Relaxed structures from a DFT study of these cases:
- an O vacancy with added N near the interface of amorphous Al2O3 on amorphous SiO2
- an O vacancy near the interface of amorphous Al2O3 on amorphous SiO2

They can include metastable forms and reference structures, such as a clean host or a free molecule. Learned potentials proposed many of the starting structures, and made any amorphous part.

A periodic cell (Al52NO147Si35, net moment 1 μB), relaxed in r2SCAN:
235
Lattice="11 0 0 0 11 0 0 0 24.3453" pbc="T T T"
Al 1.858 9.2 0.01
Al 5.383 1.075 0.066
Al 2.466 2.873 0.074
O 3.799 9.014 0.244
O 0.899 2.074 0.265
Si 6.981 7.497 0.253
O 4.121 2.245 0.414
Si 8.751 5.246 0.383
O 3.007 6.151 0.366
Al 5.858 4.881 0.597
Al 10.466 2.936 0.848
O 2.212 10.815 0.797
Al 0.495 0.515 1.091
O 7.529 4.429 1.13
O 5.953 6.6 1.192
Al 9.794 7.825 1.177
O 8.021 8.361 1.206
O 9.703 1.431 1.338
O 9.433 6.104 1.618
O 1.702 8.272 1.568
Al 3.685 10.238 1.597
O 5.1 0.29 1.691
O 2.57 3.537 1.741
Al 2.31 6.605 1.867
Al 4.137 2.916 2.135
O 5.34 4.151 2.099
O 10.842 3.597 2.443
Al 8.506 1.222 2.595
O 10.412 8.61 2.576
O 7.443 10.832 2.712
O 0.464 0.037 2.807
O 1.144 5.617 2.76
Al 7.383 9.093 2.827
Al 10.282 5.232 2.911
Al 5.348 6.856 2.917
Al 1.147 9.378 2.921
O 7.066 2.293 2.957
Al 7.052 4.146 2.96
O 5.761 8.523 2.955
Al 1.526 3.774 3.121
Al 5.908 0.898 3.206
O 3.591 6.616 3.197
O 3.01 9.966 3.186
O 4.393 2.025 3.645
O 8.663 4.431 3.699
O 1.628 2.116 3.926
O 6.278 5.665 3.922
O 9.335 1.219 4.121
O 8.325 8.325 4.081
Al 0.156 1.185 4.275
O 10.153 6.28 4.285
Al 10.155 8.02 4.295
O 2.744 4.161 4.42
O 0.931 8.579 4.481
O 5.537 10.887 4.646
Al 3.055 5.833 4.746
Al 3.836 10.358 4.668
Al 3.096 2.397 4.984
Al 9.1 5.203 5.283
O 10.736 2.652 5.533
O 2.952 0.575 5.624
O 3.563 8.837 5.562
O 0.182 10.862 5.571
Al 8.995 2.024 5.655
Al 6.168 5.956 5.738
Al 7.89 8.173 5.819
O 4.365 5.795 5.884
O 1.895 6.579 5.949
Al 1.877 8.322 5.898
Al 6.593 0.032 6.111
O 7.99 6.332 6.057
O 7.986 9.967 6.089
O 7.04 1.729 6.158
O 6.114 7.748 6.151
O 9.82 8.283 6.155
O 8.606 3.682 6.277
Al 1.577 0.065 6.606
O 10.396 5.387 6.601
Al 9.719 10.227 6.554
O 3.458 2.975 6.791
Al 4.76 8.619 6.823
O 6.04 4.503 6.895
O 9.358 0.976 7.011
Al 10.652 3.662 6.955
Al 7.151 3.204 7.139
O 5.596 10.134 7.194
Al 4.262 4.588 7.32
O 1.712 9.422 7.326
Al 1.482 5.789 7.514
O 1.263 4.054 7.554
Al 9.702 6.749 7.587
O 1.193 1.263 7.795
Al 2.21 2.704 8.154
O 3.136 5.752 8.226
O 10.169 10.189 8.301
O 0.341 6.872 8.406
O 8.581 7.944 8.41
O 4.064 8.764 8.447
Al 10.449 1.071 8.461
O 10.105 2.893 8.486
O 8.81 5.538 8.743
O 7.381 3.197 8.908
Al 2.479 9.305 8.973
Al 5.739 9.665 8.954
O 4.443 3.951 9.111
Al 8.832 9.502 9.244
O 7.348 10.473 9.241
Al 9.029 3.908 9.41
Al 7.627 6.74 9.405
O 6.247 8.041 9.62
O 5.069 0.177 9.678
O 1.959 2.664 9.918
Al 6.016 3.846 9.874
Al 3.398 5.209 9.992
O 2.451 10.766 9.954
O 6.348 5.539 10.116
Al 0.659 6.833 10.158
O 2.001 8.04 10.178
O 10.855 0.837 10.274
O 1.587 5.332 10.256
Al 6.679 0.71 10.471
Al 1.61 1.152 10.813
O 8.311 1.245 10.941
O 9.835 4.103 10.945
O 4.117 6.624 10.95
N 9.226 9.724 11.006
O 5.99 2.525 11.094
O 7.967 7.017 11.111
Al 4.059 10.762 11.064
Al 5.965 7.087 11.15
Si 9.604 0.347 11.302
O 10.522 7.394 11.285
Al 1.434 3.884 11.352
Si 3.066 7.796 11.463
O 3.88 9.13 11.615
O 3.277 4.099 11.672
O 5.818 10.968 11.906
O 3.058 0.83 12.08
O 0.933 2.298 12.188
Si 9.179 7.227 12.162
O 7.64 4.042 12.321
Si 9.23 4.346 12.438
Si 6.481 2.998 12.62
O 0.923 4.865 12.735
O 2.172 7.266 12.677
O 6.058 7.782 12.742
O 10.129 0.634 12.809
O 9.357 5.832 12.996
O 5.321 3.893 13.303
Si 3.711 3.997 13.256
O 8.66 8.233 13.32
Si 10.783 2.017 13.351
Si 6.12 0.244 13.476
O 6.864 1.702 13.515
O 9.765 3.236 13.461
Si 1.71 5.963 13.574
Si 3.256 1.046 13.706
Si 7.11 8.399 13.792
O 3.15 2.635 13.963
O 3.119 5.264 14.073
O 6.92 10.012 14.089
O 4.676 0.447 14.173
O 2.16 0.186 14.507
O 0.787 6.532 14.757
O 0.235 1.801 14.877
O 6.903 7.649 15.206
Si 1.077 0.649 15.62
O 0.177 10.417 16.093
Si 0.054 6.538 16.183
O 9.866 5.438 16.36
O 10.423 7.997 16.496
Si 6.862 7.793 16.798
O 1.828 1.265 16.891
O 7.152 9.383 17.125
O 1.186 6.234 17.282
O 5.434 7.27 17.336
Si 10.72 9.388 17.252
O 7.842 6.692 17.465
O 8.157 1.17 17.558
Si 8.879 5.482 17.658
O 1.708 3.696 17.802
O 8.21 3.981 17.855
O 3.236 8.331 17.956
O 9.448 9.968 18.044
Si 7.954 10.547 17.954
Si 1.911 2.159 18.212
Si 1.892 5.222 18.299
O 3.448 5.667 18.299
Si 4.227 7.102 18.356
O 0.809 9.204 18.414
Si 8.096 2.503 18.552
O 3.373 1.964 18.885
O 9.765 5.993 18.921
Si 2.265 9.037 19.033
O 0.846 1.592 19.325
O 6.716 2.251 19.397
O 7.148 10.626 19.353
O 2.837 10.469 19.463
O 9.253 2.481 19.711
O 1.148 5.304 19.749
O 4.676 7.244 19.92
Si 3.443 0.834 20.048
Si 6.486 0.84 20.188
Si 10.672 5.777 20.24
O 2.26 8.06 20.325
O 4.94 0.606 20.478
Si 0.912 1.392 20.949
O 9.805 4.726 21.092
Si 3.591 7.542 21.103
Si 9.621 3.154 21.151
O 2.506 1.338 21.299
O 10.84 6.986 21.27
O 0.272 0.053 21.587
O 7.139 0.765 21.636
O 0.06 2.575 21.628
O 3.299 6.272 22.026
O 4.2 8.763 21.966
O 8.457 2.891 22.24
O 9.822 9.085 22.282
Si 10.917 7.893 22.581
Si 7.89 1.499 22.831
Si 10.309 10.525 22.781
O 1.412 8.448 22.874
O 9.152 0.552 23.16
O 2.477 4.058 23.203
Si 4.828 9.284 23.325
O 5.042 10.849 23.289
Si 3.418 5.356 23.356
O 4.98 4.891 23.509
O 6.211 8.462 23.613
O 7.864 6.328 23.856
O 10.423 7.302 24.009
O 6.95 1.737 24.115
O 9.809 4.196 24.208
O 0.043 10.249 24.246

A periodic cell (Al52NO147Si35, charge +2, net moment 1 μB), relaxed in r2SCAN:
235
Lattice="11 0 0 0 11 0 0 0 24.3453" pbc="T T T"
Al 5.381 1.075 0.006
Al 2.447 2.862 0.045
Si 6.984 7.476 0.24
O 3.793 9.012 0.204
O 0.887 2.055 0.277
O 3.041 6.14 0.338
O 4.094 2.209 0.387
Si 8.764 5.231 0.364
Al 5.881 4.856 0.577
O 2.187 10.788 0.795
Al 10.453 2.91 0.857
Al 0.482 0.493 1.094
O 7.55 4.418 1.136
Al 9.809 7.827 1.107
O 5.958 6.58 1.188
O 8.025 8.336 1.203
O 9.713 1.414 1.419
O 1.709 8.243 1.539
Al 3.686 10.24 1.547
O 9.457 6.104 1.588
O 5.114 0.28 1.656
O 2.575 3.526 1.726
Al 2.334 6.585 1.83
Al 4.141 2.888 2.089
O 5.359 4.11 2.08
O 10.847 3.592 2.451
O 10.417 8.595 2.53
Al 8.519 1.191 2.666
O 7.45 10.802 2.739
O 0.475 0.015 2.824
O 1.164 5.614 2.752
Al 7.412 9.058 2.819
Al 7.061 4.113 2.937
Al 10.306 5.237 2.871
Al 5.359 6.832 2.898
Al 1.168 9.355 2.875
O 7.081 2.264 2.998
O 5.798 8.487 3.018
Al 1.536 3.776 3.097
Al 5.912 0.874 3.165
O 3.602 6.605 3.19
O 3.032 9.946 3.154
O 4.378 2.005 3.617
O 8.666 4.417 3.687
O 1.6 2.13 3.943
O 6.274 5.636 3.924
O 8.361 8.312 4.106
O 9.319 1.134 4.227
Al 10.172 7.992 4.218
Al 0.16 1.147 4.261
O 10.164 6.263 4.271
O 2.74 4.158 4.432
O 0.926 8.56 4.447
Al 3.837 10.37 4.629
O 5.537 10.913 4.65
Al 3.059 5.832 4.73
Al 3.101 2.403 4.95
Al 9.095 5.184 5.237
O 2.964 0.589 5.605
O 3.534 8.877 5.582
O 0.205 10.793 5.56
O 10.761 2.48 5.663
Al 6.157 5.938 5.712
Al 9.039 1.881 5.811
Al 7.863 8.139 5.83
O 4.358 5.793 5.902
O 1.9 6.59 5.946
Al 1.852 8.33 5.88
Al 6.592 0.014 6.087
O 8.004 6.305 6.055
O 7.975 9.939 6.06
O 6.102 7.726 6.172
O 9.862 8.281 6.192
O 7.165 1.659 6.32
O 8.664 3.629 6.294
Al 9.717 10.114 6.409
Al 1.602 0.075 6.572
O 10.412 5.391 6.568
O 3.487 2.985 6.825
Al 4.75 8.623 6.807
Al 10.636 3.67 6.917
O 6.065 4.504 6.899
O 9.481 0.699 7.18
Al 7.185 3.224 7.17
O 5.586 10.15 7.189
Al 4.272 4.601 7.329
O 1.647 9.437 7.343
O 1.234 4.035 7.545
Al 1.44 5.775 7.473
Al 9.687 6.76 7.523
O 1.267 1.226 7.826
Al 2.227 2.717 8.137
O 3.076 5.697 8.233
O 8.41 7.878 8.267
O 10.088 2.868 8.43
O 0.305 6.882 8.392
Al 10.58 1.137 8.505
O 4.034 8.814 8.45
O 8.889 5.488 8.749
Al 5.569 9.795 8.937
O 7.402 3.256 8.96
Al 2.43 9.349 8.98
O 10.274 10.181 8.97
O 4.551 4.07 9.161
Al 9.081 3.865 9.416
Al 7.667 6.584 9.357
O 7.2 10.449 9.405
O 6.284 8.152 9.647
O 4.95 0.287 9.702
Al 8.099 8.976 9.681
O 2.042 2.726 9.917
Al 6.073 3.902 9.966
Al 3.326 5.144 9.991
O 2.392 10.761 10.039
Al 0.663 6.853 10.126
O 1.998 8.054 10.155
N 9.649 9.981 10.16
O 10.918 1.153 10.283
O 1.538 5.341 10.275
O 6.479 5.622 10.275
Al 6.581 0.777 10.515
O 8.305 7.485 10.79
Al 1.694 1.247 10.865
O 8.279 1.227 10.908
O 9.885 4.067 10.946
O 4.069 6.602 10.888
Si 9.678 0.513 11.145
O 5.949 2.529 11.121
Al 5.782 7.163 11.082
Al 4.022 10.76 11.118
Al 1.373 3.943 11.417
O 10.724 7.461 11.411
Si 3.035 7.792 11.437
O 3.972 9.063 11.532
O 3.219 4.129 11.726
O 5.768 10.98 11.929
O 3.06 0.837 12.14
Si 9.304 7.301 12.106
O 0.955 2.334 12.248
O 7.636 3.965 12.25
Si 9.211 4.32 12.41
O 6.249 7.731 12.63
O 10.13 0.596 12.689
Si 6.438 2.999 12.659
O 2.224 7.284 12.698
O 0.836 4.945 12.763
O 9.161 5.868 12.82
O 8.752 8.399 13.151
O 5.304 3.95 13.298
Si 3.682 4.018 13.306
Si 10.759 1.982 13.35
O 9.745 3.22 13.439
Si 6.085 0.236 13.509
O 6.818 1.702 13.539
Si 1.671 6.014 13.609
Si 7.206 8.409 13.744
Si 3.243 1.046 13.781
O 3.18 2.639 14.013
O 6.931 10.001 14.039
O 3.054 5.269 14.116
O 4.654 0.404 14.224
O 2.121 0.193 14.534
O 0.724 6.638 14.734
O 0.134 1.715 14.871
O 7.055 7.627 15.131
Si 1.031 0.626 15.666
O 0.149 10.395 16.146
Si 0.033 6.562 16.197
O 9.851 5.449 16.305
O 10.392 7.999 16.566
Si 6.904 7.787 16.744
O 1.793 1.302 16.885
O 7.218 9.374 17.041
O 1.205 6.214 17.224
O 5.432 7.32 17.21
Si 10.708 9.382 17.335
O 7.822 6.659 17.439
O 8.186 1.151 17.547
Si 8.871 5.453 17.62
O 1.722 3.701 17.822
O 8.205 3.955 17.784
O 3.254 8.361 17.926
Si 7.952 10.536 17.948
O 9.44 9.956 18.135
Si 1.909 2.165 18.234
O 3.472 5.692 18.226
Si 1.919 5.239 18.277
Si 4.257 7.126 18.283
Si 8.116 2.496 18.528
O 0.833 9.211 18.457
O 3.375 1.948 18.883
O 9.774 5.947 18.872
Si 2.305 9.039 19.045
O 0.849 1.572 19.334
O 7.043 10.605 19.28
O 6.745 2.243 19.381
O 2.888 10.458 19.502
O 9.285 2.532 19.67
O 1.175 5.364 19.721
O 4.732 7.237 19.844
Si 3.456 0.846 20.074
Si 6.49 0.837 20.172
Si 10.684 5.802 20.202
O 2.314 8.023 20.303
O 4.952 0.685 20.544
Si 0.911 1.391 20.963
Si 3.659 7.505 21.05
Si 9.636 3.184 21.124
O 9.854 4.755 21.095
O 10.804 7.062 21.178
O 2.504 1.35 21.313
O 0.28 0.057 21.624
O 7.237 0.713 21.578
O 0.055 2.579 21.624
O 4.251 8.727 21.924
O 3.368 6.243 21.987
O 8.444 2.917 22.185
O 9.78 9.116 22.291
Si 10.888 7.917 22.524
Si 7.902 1.518 22.784
O 1.385 8.463 22.835
Si 10.291 10.543 22.8
O 9.179 0.619 23.202
O 2.473 4.057 23.187
Si 3.444 5.334 23.324
Si 4.84 9.265 23.289
O 5.052 10.83 23.255
O 4.995 4.842 23.499
O 6.218 8.452 23.617
O 7.856 6.299 23.846
O 10.407 7.274 23.941
O 6.927 1.769 24.044
O 9.812 4.163 24.207
Al 1.855 9.179 24.32
O 0.005 10.221 24.274

A periodic cell (Al52NO147Si35, charge +1), relaxed in r2SCAN:
235
Lattice="11 0 0 0 11 0 0 0 24.3453" pbc="T T T"
Al 1.881 9.173 0.004
Al 5.414 1.038 0.061
Al 2.489 2.833 0.07
O 3.821 8.987 0.233
O 0.921 2.034 0.281
O 3.041 6.12 0.34
Si 7.009 7.455 0.255
O 4.141 2.193 0.42
Si 8.774 5.202 0.384
Al 5.885 4.837 0.606
O 2.231 10.775 0.827
Al 10.482 2.888 0.855
Al 0.519 0.479 1.121
O 7.556 4.391 1.146
O 5.983 6.56 1.204
Al 9.828 7.794 1.165
O 8.051 8.322 1.208
O 9.733 1.389 1.389
O 9.472 6.07 1.607
O 1.733 8.233 1.56
Al 3.716 10.195 1.598
O 5.138 0.243 1.697
O 2.598 3.49 1.744
Al 2.347 6.567 1.841
Al 4.164 2.862 2.135
O 5.365 4.105 2.113
O 10.867 3.571 2.443
Al 8.531 1.18 2.639
O 10.457 8.546 2.585
O 1.187 5.586 2.761
Al 7.424 9.038 2.827
O 7.474 10.781 2.755
O 0.492 10.983 2.84
Al 10.322 5.205 2.897
Al 5.381 6.817 2.921
Al 1.185 9.326 2.921
O 7.082 2.242 2.981
Al 7.074 4.093 2.961
O 5.801 8.48 2.991
Al 1.548 3.733 3.111
Al 5.932 0.841 3.221
O 3.622 6.583 3.182
O 3.055 9.905 3.198
O 4.398 1.961 3.65
O 8.683 4.386 3.694
O 6.303 5.629 3.948
O 1.606 2.091 3.956
O 8.366 8.223 4.059
O 9.347 1.174 4.174
Al 0.162 1.11 4.308
O 10.198 6.209 4.306
Al 10.207 7.952 4.297
O 2.77 4.117 4.412
O 0.982 8.543 4.497
Al 3.059 5.795 4.709
Al 3.868 10.319 4.676
O 5.566 10.847 4.698
Al 3.096 2.355 4.98
Al 9.125 5.117 5.267
O 2.966 0.535 5.626
O 3.661 8.824 5.632
O 0.183 10.784 5.612
O 10.756 2.5 5.661
Al 6.161 5.919 5.747
Al 9.018 1.894 5.755
Al 7.922 8.111 5.78
O 4.354 5.78 5.876
O 1.896 6.538 5.916
Al 1.964 8.284 5.895
O 8.051 9.894 6.031
O 8.046 6.265 6.104
Al 6.674 10.966 6.112
O 7.093 1.663 6.187
O 6.163 7.699 6.209
O 9.833 8.189 6.169
O 8.623 3.605 6.295
Al 1.593 0.03 6.606
O 10.434 5.291 6.603
Al 9.762 10.069 6.623
O 3.432 2.951 6.79
O 6.006 4.474 6.9
Al 4.863 8.645 6.913
Al 10.643 3.574 7.019
O 9.348 0.792 7.117
Al 7.123 3.174 7.111
Al 4.199 4.587 7.292
O 1.778 9.388 7.317
O 5.824 10.094 7.337
Al 1.402 5.744 7.449
Al 9.616 6.606 7.537
O 1.242 4.005 7.63
O 1.227 1.202 7.839
Al 2.226 2.672 8.194
O 3.059 5.771 8.216
O 0.269 6.831 8.371
O 10.363 10.001 8.361
Al 10.49 0.97 8.473
O 10.056 2.785 8.52
O 8.637 7.843 8.47
O 4.12 8.861 8.514
O 8.719 5.405 8.735
O 7.248 3.143 8.888
Al 2.509 9.358 8.959
O 4.318 3.934 9.094
Al 5.831 9.694 9.093
Al 7.563 6.664 9.361
Al 8.937 3.755 9.451
Al 9.489 8.99 9.5
O 6.259 8.035 9.603
O 5.104 0.266 9.683
Al 5.907 3.878 9.812
O 7.413 10.545 9.751
O 1.886 2.652 9.963
Al 3.317 5.24 9.981
O 2.441 10.804 9.973
O 6.231 5.557 10.067
Al 0.638 6.868 10.085
O 1.956 8.087 10.131
O 10.773 0.756 10.287
O 1.506 5.367 10.302
Al 6.577 0.985 10.574
N 8.563 10.091 10.63
O 8.255 1.673 10.821
Al 1.548 1.141 10.857
O 9.818 4.119 10.93
O 4.052 6.67 10.948
O 10.271 7.799 10.851
O 7.892 6.935 11.082
Al 5.902 7.11 11.123
Al 4.035 10.832 11.072
Si 9.355 0.55 11.168
O 5.934 2.708 11.165
Al 1.384 3.865 11.366
Si 3.002 7.849 11.44
O 3.83 9.178 11.606
O 3.241 4.143 11.656
O 5.73 0.156 11.955
Si 9.107 7.325 12.034
O 3.022 0.882 12.1
O 0.817 2.248 12.2
O 7.639 4.255 12.427
Si 9.262 4.438 12.419
O 1.993 7.298 12.568
O 9.846 0.675 12.707
Si 6.47 3.194 12.682
O 6.047 7.888 12.679
O 0.91 4.827 12.772
O 9.579 5.987 12.793
O 8.638 8.399 13.128
Si 3.668 4.099 13.248
Si 10.624 1.986 13.327
O 5.28 4.049 13.346
Si 6.076 0.4 13.523
O 6.848 1.853 13.521
O 9.736 3.312 13.458
Si 1.642 6.005 13.558
Si 3.213 1.145 13.725
Si 7.092 8.527 13.722
O 3.092 2.741 13.944
O 3.094 5.398 14.028
O 6.89 10.131 14.049
O 4.646 0.601 14.239
O 2.12 0.266 14.498
O 0.721 6.593 14.724
O 0.031 1.663 14.837
O 6.987 7.735 15.121
Si 1.004 0.64 15.617
O 0.223 10.345 16.112
Si 0.036 6.546 16.183
O 9.861 5.43 16.333
O 10.387 7.984 16.538
Si 6.885 7.828 16.732
O 1.719 1.346 16.851
O 7.195 9.408 17.075
O 1.209 6.23 17.223
O 5.432 7.333 17.238
Si 10.725 9.366 17.299
O 7.825 6.689 17.387
O 8.17 1.185 17.545
Si 8.863 5.485 17.63
O 1.735 3.719 17.824
O 8.191 3.99 17.828
O 3.254 8.372 17.95
Si 7.967 10.565 17.945
O 9.463 9.992 18.068
Si 1.893 2.173 18.209
Si 1.913 5.255 18.281
O 3.467 5.708 18.253
Si 4.258 7.139 18.307
Si 8.1 2.517 18.542
O 0.809 9.159 18.46
O 3.368 1.914 18.827
O 9.745 6.008 18.89
Si 2.28 9.024 19.062
O 0.844 1.599 19.329
O 7.122 10.627 19.319
O 6.728 2.254 19.393
O 2.821 10.457 19.52
O 9.268 2.515 19.686
O 1.147 5.366 19.714
O 4.734 7.245 19.867
Si 3.446 0.839 20.042
Si 6.492 0.842 20.181
Si 10.664 5.811 20.211
O 2.311 8.011 20.322
O 4.945 0.631 20.483
Si 0.925 1.414 20.957
Si 9.626 3.178 21.133
O 9.82 4.751 21.074
Si 3.658 7.499 21.075
O 10.821 7.031 21.231
O 2.524 1.391 21.284
O 0.318 0.072 21.622
O 7.182 0.744 21.614
O 0.057 2.593 21.622
O 3.377 6.22 21.993
O 4.251 8.716 21.955
O 8.448 2.908 22.208
O 9.832 9.114 22.288
Si 10.92 7.909 22.563
Si 7.909 1.507 22.81
Si 10.334 10.544 22.798
O 1.422 8.444 22.862
O 9.193 0.597 23.169
O 2.51 4.02 23.199
Si 3.46 5.313 23.336
Si 4.86 9.246 23.317
O 5.08 10.81 23.284
O 5.016 4.838 23.515
O 6.238 8.422 23.623
O 7.885 6.28 23.86
O 10.431 7.292 23.984
O 6.964 1.731 24.094
O 9.824 4.143 24.211
O 0.054 10.233 24.266

A periodic cell (Al52NO147Si35, net moment 1 μB), relaxed in r2SCAN:
235
Lattice="11 0 0 0 11 0 0 0 24.3453" pbc="T T T"
Al 2.383 8.406 0.038
Al 5.348 0.992 0.13
Al 2.494 2.902 0.136
O 2.868 6.337 0.195
Si 7.117 7.409 0.24
O 1.041 1.944 0.362
Si 8.891 5.146 0.405
O 4.189 8.694 0.356
O 4.07 2.155 0.502
Al 5.989 4.809 0.576
O 2.384 10.289 0.591
Al 0.878 0.205 0.75
Al 10.511 2.799 0.84
O 7.642 4.34 1.129
O 9.436 1.526 1.171
O 6.059 6.536 1.171
Al 9.838 7.757 1.225
O 8.079 8.304 1.241
O 9.534 6.033 1.642
Al 3.834 9.997 1.614
O 5.131 0.185 1.736
O 1.855 7.993 1.688
O 2.632 3.696 1.762
Al 2.375 6.311 1.929
O 5.429 4.103 2.07
Al 4.165 2.942 2.176
O 10.911 3.528 2.398
O 0.614 10.852 2.497
Al 8.501 1.256 2.56
O 10.504 8.523 2.597
Al 7.398 9.083 2.831
O 7.488 10.825 2.778
O 1.177 5.528 2.938
Al 5.424 6.767 2.911
O 5.783 8.459 2.943
Al 1.249 9.18 2.873
Al 7.125 4.1 2.99
Al 10.311 5.137 2.982
O 7.08 2.263 3.092
Al 1.512 3.676 3.189
O 3.678 6.426 3.178
O 3.06 9.86 3.181
Al 5.921 0.855 3.257
O 4.415 1.988 3.63
O 8.752 4.372 3.679
Al 0.318 0.868 3.909
O 1.659 1.984 3.88
O 6.363 5.605 3.922
O 9.593 1.34 3.962
O 8.368 8.366 4.087
O 10.162 6.25 4.324
Al 10.186 7.98 4.323
O 2.751 4.062 4.434
O 0.975 8.528 4.505
Al 3.861 10.263 4.688
O 5.543 10.819 4.672
Al 3.02 5.748 4.777
Al 3.153 2.328 4.984
Al 9.123 5.169 5.337
Al 9.404 2.347 5.411
O 10.875 3.282 5.411
O 0.249 10.884 5.438
O 2.993 0.52 5.596
O 3.549 8.776 5.614
O 4.401 5.7 5.813
Al 6.218 5.928 5.754
Al 7.884 8.203 5.811
O 8.005 6.373 6.011
Al 1.858 8.309 5.967
O 8.369 3.626 6.051
O 1.979 6.569 6.125
O 7.97 10.028 6.109
Al 6.496 0.018 6.219
O 6.1 7.714 6.161
O 9.845 8.341 6.158
Al 9.701 10.402 6.418
Al 1.591 0.138 6.577
O 6.546 1.658 6.6
O 9.49 1.207 6.739
O 3.526 2.947 6.682
O 10.288 5.447 6.724
Al 4.715 8.496 6.893
Al 10.984 3.898 7.022
O 6.095 4.585 7.018
Al 7.105 3.156 7.149
O 5.572 9.984 7.24
Al 4.33 4.543 7.259
O 1.677 9.501 7.342
Al 9.789 6.885 7.593
O 1.262 1.436 7.701
O 1.549 4.218 7.679
Al 1.828 5.933 7.852
Al 2.515 2.79 8.246
O 10.131 10.443 8.166
Al 10.502 1.281 8.333
O 3.542 5.879 8.323
O 10.128 3.083 8.376
O 0.436 6.962 8.446
O 8.68 8.11 8.414
O 3.979 8.744 8.524
O 8.715 5.698 8.765
O 7.361 3.292 8.952
O 4.245 3.619 8.971
Al 2.411 9.38 9.007
Al 5.676 9.622 8.986
Al 8.875 9.701 9.145
Al 8.985 4.04 9.336
O 7.287 10.443 9.262
Al 7.723 7.007 9.401
O 6.206 7.945 9.627
O 5.02 0.128 9.705
Al 5.83 3.663 9.822
O 1.909 2.712 9.931
O 2.404 10.85 9.968
Al 3.714 5.338 10.116
O 1.744 5.451 10.137
O 10.815 0.973 10.19
Al 0.665 6.874 10.223
O 1.881 8.205 10.298
O 5.62 5.307 10.376
Al 6.636 0.665 10.495
Al 1.561 1.23 10.821
O 8.261 1.234 10.934
O 9.799 4.146 10.879
N 9.279 9.776 10.906
O 5.897 2.418 11.093
O 7.774 6.77 11.136
O 3.992 6.866 11.12
Al 4.004 10.827 11.107
Si 9.608 0.405 11.229
Al 5.851 6.989 11.223
O 10.325 7.283 11.181
Al 1.5 3.956 11.254
Si 2.918 7.98 11.616
O 3.31 4.155 11.663
O 3.676 9.32 11.873
O 5.793 10.926 11.928
O 3.062 0.977 12.066
Si 9.048 7.109 12.142
O 0.928 2.375 12.186
O 7.594 3.985 12.2
Si 9.176 4.301 12.37
Si 6.43 2.976 12.583
O 0.897 4.965 12.578
O 10.172 0.641 12.73
O 1.982 7.386 12.771
O 6.006 7.78 12.789
O 9.264 5.764 13.017
O 8.582 8.222 13.209
Si 10.776 2.029 13.317
O 5.308 3.891 13.308
Si 3.699 4.037 13.26
O 9.72 3.216 13.406
Si 6.086 0.253 13.488
O 6.844 1.704 13.498
Si 1.628 5.987 13.556
Si 3.23 1.111 13.699
Si 7.074 8.418 13.809
O 3.114 2.699 13.99
O 3.063 5.317 14.026
O 6.893 10.029 14.112
O 4.645 0.502 14.177
O 2.12 0.222 14.449
O 0.669 6.4 14.767
O 0.162 1.779 14.858
O 6.997 7.737 15.272
Si 1.051 0.652 15.591
O 0.212 10.401 16.127
Si 10.97 6.531 16.198
O 9.785 5.448 16.443
O 10.336 8.008 16.418
O 1.831 1.309 16.82
Si 6.844 7.85 16.866
Si 10.67 9.358 17.238
O 1.123 6.296 17.297
O 5.384 7.277 17.261
O 7.057 9.428 17.318
O 8.138 1.198 17.605
O 7.793 6.747 17.575
O 1.697 3.749 17.661
Si 8.832 5.533 17.762
O 3.189 8.324 17.918
O 8.185 4.027 17.964
O 9.423 9.982 18.032
Si 1.863 2.226 18.127
Si 7.944 10.598 18.076
Si 1.844 5.24 18.259
O 3.402 5.688 18.288
Si 4.197 7.111 18.305
O 0.704 9.016 18.416
Si 7.999 2.53 18.594
O 3.292 2.013 18.861
O 9.745 6.07 18.997
Si 2.189 9.002 18.983
O 0.738 1.721 19.206
O 6.513 2.298 19.236
O 2.626 10.512 19.254
O 7.281 10.778 19.558
O 1.101 5.214 19.71
Si 3.324 0.787 19.924
O 9.044 2.428 19.856
O 4.695 7.273 19.856
O 4.827 0.409 20.234
Si 6.329 0.96 20.157
Si 10.664 5.728 20.287
O 2.305 8.114 20.338
Si 0.79 1.393 20.812
O 9.711 4.698 21.083
Si 3.632 7.524 21.063
O 2.375 1.218 21.192
Si 9.573 3.127 21.235
O 10.957 0.102 21.284
O 10.993 6.821 21.395
O 0.07 2.606 21.593
O 6.625 1.347 21.668
O 3.344 6.194 21.918
O 4.271 8.632 22.052
O 9.91 8.963 22.124
O 8.565 2.827 22.458
Si 10.098 10.502 22.538
Si 0.009 7.867 22.61
O 8.665 0.214 22.735
Si 7.711 1.506 22.835
O 1.518 8.36 22.915
O 2.479 4.061 23.243
Si 3.414 5.36 23.298
Si 5.044 9.143 23.342
O 5.126 10.714 23.364
O 6.455 8.352 23.493
O 4.948 4.907 23.593
O 7.997 6.226 23.871
O 10.833 10.504 23.96
O 10.491 7.355 24.055
O 6.877 1.725 24.198
O 10.009 4.171 24.22
